Relaxed structures from a DFT study of a neutral Ge atom on Si's site in clean Si(111)-2×2 with adatoms

They can include metastable forms and reference structures, such as a clean host or a free molecule. Learned potentials proposed many of the starting structures, and made any amorphous part.

A slab (GeH12Si122), relaxed in r2SCAN+rVV10 with the first 36 atoms held:
135
Lattice="13.3149 0 0 6.6575 11.5311 0 0 0 27.5" pbc="T T F"
H 4.438 0 6
H 11.096 0 6
H 1.11 1.922 6
H 7.767 1.922 6
H 4.438 3.844 6
H 11.096 3.844 6
H 7.767 5.766 6
H 14.425 5.766 6
H 4.438 7.687 6
H 11.096 7.687 6
H 7.767 9.609 6
H 14.425 9.609 6
Si 4.438 0 7.49
Si 11.096 0 7.49
Si 1.11 1.922 7.49
Si 7.767 1.922 7.49
Si 4.438 3.844 7.49
Si 11.096 3.844 7.49
Si 7.767 5.766 7.49
Si 14.425 5.766 7.49
Si 4.438 7.687 7.49
Si 11.096 7.687 7.49
Si 7.767 9.609 7.49
Si 14.425 9.609 7.49
Si 0 0 8.275
Si 6.657 0 8.275
Si 3.329 1.922 8.275
Si 9.986 1.922 8.275
Si 6.658 3.844 8.275
Si 13.315 3.844 8.275
Si 3.329 5.766 8.275
Si 9.986 5.766 8.275
Si 6.657 7.687 8.275
Si 13.315 7.687 8.275
Si 9.986 9.609 8.275
Si 16.644 9.609 8.275
Si 0.004 0.008 10.622
Si 3.32 1.922 10.622
Si 9.988 1.919 10.631
Si 13.32 3.837 10.622
Si 6.658 3.852 10.619
Si 3.329 5.766 10.635
Si 9.979 5.769 10.619
Si 6.661 7.681 10.622
Si 13.319 7.695 10.622
Si 9.986 9.609 10.635
Si 16.634 9.61 10.622
Si 13.319 11.523 10.622
Si 2.218 0.002 11.426
Si 5.548 1.921 11.364
Si 12.208 1.923 11.427
Si 2.219 3.842 11.426
Si 8.876 3.845 11.397
Si 5.55 5.767 11.427
Si 12.206 5.765 11.364
Si 8.874 7.686 11.427
Si 15.533 7.689 11.426
Si 5.547 9.61 11.364
Si 12.207 9.609 11.426
Si 15.532 11.53 11.427
Si 5.541 1.917 13.695
Si 12.213 5.769 13.695
Si 18.862 9.611 13.695
Si 2.215 0.007 13.789
Si 12.221 1.919 13.79
Si 2.216 3.837 13.789
Ge 8.873 3.851 13.793
Si 5.549 5.771 13.79
Si 8.871 7.689 13.79
Si 15.53 7.695 13.789
Si 12.212 9.608 13.789
Si 15.529 11.517 13.79
Si 4.451 0.024 14.532
Si 7.718 1.894 14.543
Si 4.455 3.817 14.531
Si 11.144 3.872 14.544
Si 14.398 5.767 14.532
Si 11.111 7.659 14.531
Si 17.766 7.719 14.532
Si 7.733 9.615 14.532
Si 17.769 11.505 14.532
Si 1.115 1.921 14.612
Si 7.751 5.794 14.624
Si 14.423 9.604 14.612
Si 4.477 0.068 16.887
Si 7.685 1.918 16.894
Si 4.477 3.775 16.886
Si 11.14 3.913 16.894
Si 14.346 5.766 16.887
Si 11.136 7.619 16.886
Si 17.792 7.758 16.887
Si 7.687 9.611 16.887
Si 17.793 11.462 16.886
Si 1.11 1.923 16.986
Si 7.764 5.771 16.992
Si 14.424 9.609 16.986
Si 9.986 1.922 17.306
Si 3.329 5.766 17.309
Si 9.985 9.609 17.309
Si 0.003 0.006 17.8
Si 3.323 1.922 17.801
Si 6.659 3.85 17.799
Si 13.321 3.839 17.806
Si 9.98 5.767 17.8
Si 6.658 7.687 17.806
Si 13.318 7.692 17.8
Si 16.637 9.61 17.8
Si 13.316 11.523 17.806
Si 9.984 1.927 19.583
Si 16.641 5.771 19.585
Si 9.984 9.615 19.585
Si 6.582 0.128 20.206
Si 3.475 1.926 20.202
Si 6.581 3.72 20.201
Si 13.243 3.973 20.206
Si 10.132 5.77 20.201
Si 13.239 7.563 20.202
Si 6.581 7.82 20.206
Si 16.79 9.614 20.202
Si 19.896 11.407 20.202
Si 8.931 0.098 20.712
Si 12.094 1.925 20.712
Si 8.929 3.753 20.71
Si 2.275 3.942 20.714
Si 5.437 5.769 20.712
Si 15.587 7.596 20.712
Si 8.93 7.786 20.712
Si 12.093 9.61 20.714
Si 8.929 11.44 20.712
Si 5.547 1.925 21.322
Si 12.204 5.768 21.321
Si 18.86 9.614 21.325
Si 9.984 1.925 21.989
Si 16.644 5.769 21.991
Si 9.983 9.611 21.991

A slab (GeH12Si122), relaxed in r2SCAN+rVV10 with the first 36 atoms held:
135
Lattice="13.3149 0 0 6.6575 11.5311 0 0 0 27.5" pbc="T T F"
H 4.438 0 6
H 11.096 0 6
H 1.11 1.922 6
H 7.767 1.922 6
H 4.438 3.844 6
H 11.096 3.844 6
H 7.767 5.766 6
H 14.425 5.766 6
H 4.438 7.687 6
H 11.096 7.687 6
H 7.767 9.609 6
H 14.425 9.609 6
Si 4.438 0 7.49
Si 11.096 0 7.49
Si 1.11 1.922 7.49
Si 7.767 1.922 7.49
Si 4.438 3.844 7.49
Si 11.096 3.844 7.49
Si 7.767 5.766 7.49
Si 14.425 5.766 7.49
Si 4.438 7.687 7.49
Si 11.096 7.687 7.49
Si 7.767 9.609 7.49
Si 14.425 9.609 7.49
Si 0 0 8.275
Si 6.657 0 8.275
Si 3.329 1.922 8.275
Si 9.986 1.922 8.275
Si 6.658 3.844 8.275
Si 13.315 3.844 8.275
Si 3.329 5.766 8.275
Si 9.986 5.766 8.275
Si 6.657 7.687 8.275
Si 13.315 7.687 8.275
Si 9.986 9.609 8.275
Si 16.644 9.609 8.275
Si 0.005 0.008 10.622
Si 3.316 1.922 10.619
Si 9.987 1.922 10.635
Si 13.32 3.837 10.622
Si 6.664 3.855 10.619
Si 3.328 5.767 10.635
Si 9.977 5.765 10.622
Si 6.661 7.68 10.622
Si 13.319 7.696 10.622
Si 9.986 9.609 10.635
Si 16.635 9.61 10.622
Si 13.321 11.521 10.619
Si 5.548 1.922 11.331
Si 2.219 0 11.427
Si 8.876 0 11.427
Si 12.208 1.922 11.427
Si 2.219 3.844 11.427
Si 8.877 3.844 11.427
Si 5.548 5.766 11.427
Si 12.205 5.766 11.364
Si 8.875 7.685 11.427
Si 15.533 7.69 11.426
Si 5.548 9.609 11.364
Si 12.206 9.609 11.427
Ge 5.548 1.922 13.693
Si 12.205 5.766 13.694
Si 5.548 9.609 13.694
Si 2.209 0.002 13.79
Si 12.215 1.922 13.789
Si 15.524 3.842 13.791
Si 8.88 3.854 13.79
Si 5.555 5.773 13.791
Si 8.872 7.68 13.789
Si 15.529 7.696 13.789
Si 12.212 9.602 13.791
Si 15.537 11.522 13.791
Si 4.439 0.002 14.545
Si 7.765 1.922 14.544
Si 4.439 3.842 14.544
Si 11.117 3.872 14.532
Si 14.389 5.77 14.532
Si 11.11 7.655 14.532
Si 17.767 7.72 14.532
Si 7.732 9.605 14.532
Si 17.774 11.502 14.532
Si 1.11 1.922 14.612
Si 7.767 5.765 14.612
Si 14.424 9.61 14.612
Si 4.475 0.065 16.895
Si 7.692 1.923 16.894
Si 4.476 3.779 16.894
Si 11.136 3.913 16.887
Si 14.344 5.767 16.887
Si 11.135 7.617 16.887
Si 17.792 7.758 16.887
Si 7.686 9.609 16.887
Si 17.794 11.462 16.887
Si 14.423 1.923 16.986
Si 7.767 5.767 16.986
Si 14.424 9.609 16.986
Si 9.99 1.922 17.312
Si 16.642 5.769 17.312
Si 9.984 9.606 17.312
Si 0.003 0.005 17.801
Si 3.321 1.922 17.801
Si 13.318 3.84 17.801
Si 6.661 3.85 17.801
Si 9.98 5.766 17.801
Si 6.659 7.683 17.801
Si 13.317 7.693 17.801
Si 16.638 9.61 17.801
Si 13.318 11.526 17.802
Si 9.985 1.927 19.588
Si 16.641 5.772 19.588
Si 9.983 9.614 19.588
Si 6.584 0.128 20.204
Si 3.474 1.925 20.203
Si 6.582 3.72 20.203
Si 13.241 3.973 20.203
Si 10.132 5.769 20.203
Si 13.239 7.563 20.203
Si 6.583 7.816 20.203
Si 16.79 9.613 20.203
Si 19.897 11.406 20.203
Si 8.932 0.098 20.713
Si 12.095 1.924 20.715
Si 8.93 3.752 20.714
Si 15.589 3.942 20.713
Si 5.436 5.768 20.713
Si 15.587 7.597 20.715
Si 8.93 7.784 20.715
Si 12.093 9.611 20.713
Si 8.93 11.439 20.714
Si 5.547 1.924 21.321
Si 12.205 5.767 21.321
Si 18.862 9.611 21.321
Si 9.987 1.924 21.994
Si 16.642 5.77 21.994
Si 9.984 9.61 21.994
